Relaxed structures: Fm-3m HfC(100) on P21 Te2O5(001)

7 cells of HfC(100) on 3 of Te2O5(001), with [013] along [1-10]; the film is strained by +4.8% and −4.1% in the plane and −0.1% along its normal. The learned potential PET-MAD placed the film on the substrate, for up to three pairs of terminations. DFT then relaxed up to 6 Å on each side of the interface, with the rest of the substrate held and the rest of the film rigid, and the same atoms of each slab alone.

The interface (35 C, 35 Hf, 90 O and 36 Te atoms), relaxed in r2SCAN+rVV10:
196
Lattice="4.6808 5.3706 0 -9.3615 5.3706 0 0 0 48" pbc="T T F"
O -7.599 6.211 6.706
O -2.918 6.211 6.706
O 1.762 6.211 6.706
Te 0.272 1.297 7.591
Te -4.409 6.667 7.591
Te 0.272 6.667 7.591
O -3.73 2.681 8.819
O 0.951 2.681 8.819
O -3.73 8.052 8.819
O -8.939 5.297 8.973
O -4.258 5.297 8.973
O 0.422 5.297 8.973
O -1.682 1.237 9.79
O -6.292 3.908 9.827
O -1.611 3.908 9.827
O 3.069 3.908 9.827
O -6.363 6.608 9.79
O -1.682 6.608 9.79
Te -2.852 2.623 10.503
Te 1.829 2.623 10.503
Te -2.852 7.994 10.503
Te -5.209 5.284 10.651
Te -0.529 5.284 10.651
Te 4.152 5.284 10.651
O 0.676 1.296 11.347
O -3.947 3.983 11.322
O 0.733 3.983 11.322
O -4.005 6.667 11.347
O 0.676 6.667 11.347
O -3.947 9.354 11.322
O -1.886 2.541 12.163
O -6.567 7.911 12.163
O -1.886 7.911 12.163
O -6.036 5.239 12.344
O -1.356 5.239 12.344
O 3.325 5.239 12.344
Te -7.012 6.62 13.524
Te -2.331 6.62 13.524
Te 2.35 6.62 13.524
O -0.688 1.565 14.36
O -5.369 6.936 14.36
O -0.688 6.936 14.36
O -3.029 2.97 14.457
O 1.652 2.97 14.457
O -3.029 8.341 14.457
Te -4.672 3.286 15.293
Te 0.009 3.286 15.293
Te -4.672 8.656 15.293
O -3.696 4.667 16.473
O 0.985 4.667 16.473
O -3.696 10.037 16.473
O 0.438 2.013 16.656
O -4.242 7.383 16.656
O 0.438 7.383 16.656
O -1.616 3.296 17.457
O -6.311 5.987 17.495
O -1.63 5.987 17.495
O 3.051 5.987 17.495
O -6.297 8.667 17.457
O -1.616 8.667 17.457
Te -7.526 4.66 18.126
Te -2.845 4.66 18.126
Te 1.836 4.66 18.126
Te -0.505 1.944 18.319
Te -5.186 7.314 18.319
Te -0.505 7.314 18.319
O -8.651 5.987 18.95
O -3.97 5.987 18.95
O 0.71 5.987 18.95
O -3.957 3.308 18.987
O 0.724 3.308 18.987
O -3.957 8.679 18.987
O -6.583 4.591 19.788
O -1.902 4.591 19.788
O 2.779 4.591 19.788
O -1.356 1.937 19.971
O -6.036 7.308 19.971
O -1.356 7.308 19.971
Te -2.331 3.318 21.151
Te 2.349 3.318 21.151
Te -2.331 8.689 21.151
O -5.369 3.634 21.987
O -0.688 3.634 21.987
O -5.369 9.004 21.987
O -7.709 5.039 22.084
O -3.029 5.039 22.084
O 1.652 5.039 22.084
Te -4.672 5.354 22.921
Te 0.009 5.354 22.921
Te -4.672 10.725 22.921
O 1.034 1.33 24.079
O 0.961 6.722 24.091
O -3.761 6.715 24.213
O -4.193 9.399 24.235
O -4.243 4.048 24.257
O 0.398 4.097 24.339
O -1.517 2.473 24.968
O 3.02 5.188 25.048
O -1.706 5.304 24.978
O -6.17 7.843 25.118
O -6.4 5.205 25.153
O -1.55 7.945 25.18
Te 1.883 6.68 25.7
Te -2.8 6.604 25.842
Te -7.53 6.665 25.756
Te -5.133 3.942 25.935
Te -5.166 9.258 25.852
Te -0.603 3.929 25.991
O 0.856 2.672 26.538
O -8.786 5.353 26.543
O -3.79 2.745 26.553
O -3.865 8.088 26.632
O -4.074 5.367 26.672
O 0.844 5.399 26.661
O -1.814 1.323 27.421
O -6.777 6.417 27.545
O -1.826 6.45 27.476
O 3.348 3.888 27.584
O -5.955 3.814 27.677
Te -7.406 4.824 28.413
Te 2.33 5.24 28.532
Te -1.574 5.459 29.395
O -0.55 3.865 29.657
O 3.752 5.702 29.697
O -0.053 6.542 29.687
O -6.502 5.385 29.921
Hf -0.301 3.543 31.707
Hf 3.701 5.845 31.736
Hf 0.323 6.689 31.769
C -2.381 2.427 31.932
C 1.71 4.674 31.916
Hf -6.985 5.092 31.875
C -1.72 5.503 31.876
C 1.018 1.668 31.951
Hf -3.712 4.34 32.025
C -4.948 6.27 32.045
Hf -3.05 7.426 32.043
Hf -6.348 8.159 31.992
C -0.999 8.556 32.001
C -4.31 9.291 31.96
Hf 0.975 1.647 34.2
Hf -2.308 2.396 34.184
C -0.338 3.572 34.229
C -3.666 4.321 34.223
Hf 1.653 4.736 34.179
Hf -1.609 5.459 34.205
C 3.68 5.875 34.243
C 0.339 6.609 34.231
C -2.997 7.406 34.242
C -6.356 8.175 34.217
Hf -1.006 8.545 34.241
Hf -4.355 9.352 34.228
C -7.024 5.108 34.272
Hf -5.04 6.249 34.255
C 1.005 1.648 36.539
C -2.338 2.415 36.539
Hf -0.332 3.566 36.539
Hf -3.676 4.333 36.539
C 1.674 4.716 36.539
Hf -7.019 5.1 36.539
C -1.67 5.484 36.539
Hf 3.68 5.867 36.539
C -5.013 6.251 36.539
Hf 0.336 6.635 36.539
Hf -3.007 7.402 36.539
Hf -6.351 8.169 36.539
C -1.001 8.553 36.539
C -4.344 9.32 36.539
Hf 1.006 1.649 38.811
Hf -2.337 2.417 38.811
Hf 1.675 4.718 38.811
Hf -1.669 5.486 38.811
Hf -5.012 6.253 38.811
Hf -1 8.555 38.811
Hf -4.343 9.322 38.811
C -0.334 3.565 38.865
C -3.678 4.332 38.865
C -7.021 5.1 38.865
C 3.678 5.867 38.865
C 0.335 6.634 38.865
C -3.009 7.401 38.865
C -6.352 8.169 38.865
C 1.004 1.647 41.139
C -2.339 2.414 41.139
Hf -0.333 3.566 41.064
Hf -3.676 4.333 41.064
C 1.673 4.716 41.139
Hf -7.02 5.1 41.064
C -1.671 5.483 41.139
Hf 3.679 5.868 41.064
C -5.014 6.25 41.139
Hf 0.336 6.635 41.064
Hf -3.008 7.402 41.064
Hf -6.351 8.169 41.064
C -1.002 8.552 41.139
C -4.345 9.319 41.139

The strained slab of Fm-3m HfC(100) alone (35 C and 35 Hf atoms), relaxed in r2SCAN+rVV10:
70
Lattice="4.6808 5.3706 0 -9.3615 5.3706 0 0 0 22.4" pbc="T T F"
C 0.972 1.209 6.589
C -2.371 1.976 6.589
C 1.641 4.277 6.589
C -1.703 5.045 6.589
C -5.046 5.812 6.589
C -1.034 8.113 6.589
C -4.377 8.881 6.589
Hf -0.365 3.126 6.658
Hf -3.709 3.894 6.658
Hf -7.052 4.661 6.658
Hf 3.647 5.428 6.658
Hf 0.303 6.195 6.658
Hf -3.04 6.962 6.658
Hf -6.384 7.73 6.658
Hf 0.972 1.209 8.904
Hf -2.371 1.976 8.904
C -0.365 3.126 8.876
C -3.709 3.893 8.876
Hf 1.641 4.278 8.904
C -7.052 4.661 8.876
Hf -1.702 5.045 8.904
C 3.647 5.428 8.876
Hf -5.046 5.812 8.904
C 0.303 6.195 8.876
C -3.04 6.963 8.876
C -6.383 7.73 8.876
Hf -1.034 8.114 8.904
Hf -4.377 8.881 8.904
C 0.972 1.209 11.201
C -2.371 1.976 11.201
Hf -0.365 3.127 11.201
Hf -3.708 3.894 11.201
C 1.641 4.278 11.201
Hf -7.052 4.661 11.201
C -1.702 5.045 11.201
Hf 3.647 5.429 11.201
C -5.046 5.812 11.201
Hf 0.304 6.196 11.201
Hf -3.04 6.963 11.201
Hf -6.383 7.73 11.201
C -1.034 8.114 11.201
C -4.377 8.881 11.201
Hf 0.973 1.211 13.473
Hf -2.37 1.978 13.473
C -0.367 3.126 13.526
C -3.71 3.894 13.526
Hf 1.642 4.279 13.473
C -7.054 4.661 13.526
Hf -1.702 5.047 13.473
C 3.645 5.428 13.526
Hf -5.045 5.814 13.473
C 0.302 6.195 13.526
C -3.042 6.962 13.526
C -6.385 7.73 13.526
Hf -1.033 8.116 13.473
Hf -4.376 8.883 13.473
Hf -0.366 3.127 15.725
Hf -3.709 3.894 15.725
Hf -7.052 4.662 15.725
Hf 3.646 5.429 15.725
Hf 0.303 6.196 15.725
Hf -3.04 6.963 15.725
Hf -6.384 7.731 15.725
C 0.971 1.208 15.8
C -2.372 1.976 15.8
C 1.64 4.277 15.8
C -1.703 5.045 15.8
C -5.047 5.812 15.8
C -1.035 8.113 15.8
C -4.378 8.881 15.8
